Relaxed structures: Fm-3m Al(111) on P21/c La2SiO5(100)

15 cells of Al(111) on 2 of La2SiO5(100), with [13-4] along [01-1]; the film is strained by +2.6% and −0.3% in the plane and −0.7% along its normal. The learned potential PET-MAD placed the film on the substrate, for up to three pairs of terminations. DFT then relaxed up to 6 Å on each side of the interface, with the rest of the substrate held and the rest of the film rigid, and the same atoms of each slab alone.

The strained slab of Fm-3m Al(111) alone (Al90), relaxed in r2SCAN+rVV10:
90
Lattice="7.0117 7.5015 0 -7.0117 7.5015 0 0 0 25.6" pbc="T T F"
Al -0.303 0.524 7.102
Al -1.706 3.025 7.102
Al 1.099 3.025 7.102
Al -3.108 5.525 7.102
Al -0.303 5.525 7.102
Al 2.501 5.525 7.102
Al -4.51 8.026 7.102
Al -1.706 8.026 7.102
Al 1.099 8.026 7.102
Al 3.904 8.026 7.102
Al -3.108 10.526 7.102
Al -0.303 10.526 7.102
Al 2.501 10.526 7.102
Al -1.706 13.027 7.102
Al 1.099 13.027 7.102
Al 1.099 1.378 9.409
Al -3.108 3.879 9.409
Al -0.303 3.879 9.409
Al 2.501 3.879 9.409
Al -4.511 6.379 9.409
Al -1.706 6.379 9.409
Al 1.099 6.379 9.409
Al 3.903 6.379 9.409
Al -3.108 8.88 9.409
Al -0.303 8.88 9.409
Al 2.501 8.88 9.409
Al 5.306 8.88 9.409
Al -1.706 11.38 9.409
Al 1.099 11.38 9.409
Al -0.304 13.881 9.409
Al -0.303 2.241 11.659
Al -1.706 4.741 11.659
Al 1.099 4.741 11.659
Al 3.904 4.741 11.659
Al -5.913 7.242 11.659
Al -3.108 7.242 11.659
Al -0.303 7.242 11.659
Al 2.501 7.242 11.659
Al 5.306 7.242 11.659
Al -4.51 9.742 11.659
Al -1.706 9.742 11.659
Al 1.099 9.742 11.659
Al 3.904 9.742 11.659
Al -0.303 12.243 11.659
Al 2.501 12.243 11.659
Al -0.303 0.574 13.939
Al -1.706 3.074 13.939
Al 1.099 3.074 13.939
Al -3.108 5.575 13.939
Al -0.303 5.575 13.939
Al 2.501 5.575 13.939
Al -4.51 8.075 13.939
Al -1.706 8.075 13.939
Al 1.099 8.075 13.939
Al 3.904 8.075 13.939
Al -3.108 10.576 13.939
Al -0.303 10.576 13.939
Al 2.501 10.576 13.939
Al -1.706 13.076 13.939
Al 1.099 13.076 13.939
Al 1.102 1.425 16.215
Al -3.105 3.926 16.215
Al -0.3 3.926 16.215
Al 2.505 3.926 16.215
Al -4.507 6.426 16.215
Al -1.702 6.426 16.215
Al 1.102 6.426 16.215
Al 3.907 6.426 16.215
Al -3.105 8.927 16.215
Al -0.3 8.927 16.215
Al 2.505 8.927 16.215
Al 5.309 8.927 16.215
Al -1.702 11.428 16.215
Al 1.102 11.428 16.215
Al -0.3 13.928 16.215
Al -0.3 2.272 18.518
Al -1.703 4.773 18.518
Al 1.102 4.773 18.518
Al 3.907 4.773 18.518
Al -5.91 7.273 18.518
Al -3.105 7.273 18.518
Al -0.3 7.273 18.518
Al 2.504 7.273 18.518
Al 5.309 7.273 18.518
Al -4.507 9.774 18.518
Al -1.703 9.774 18.518
Al 1.102 9.774 18.518
Al 3.907 9.774 18.518
Al -0.3 12.274 18.518
Al 2.504 12.274 18.518
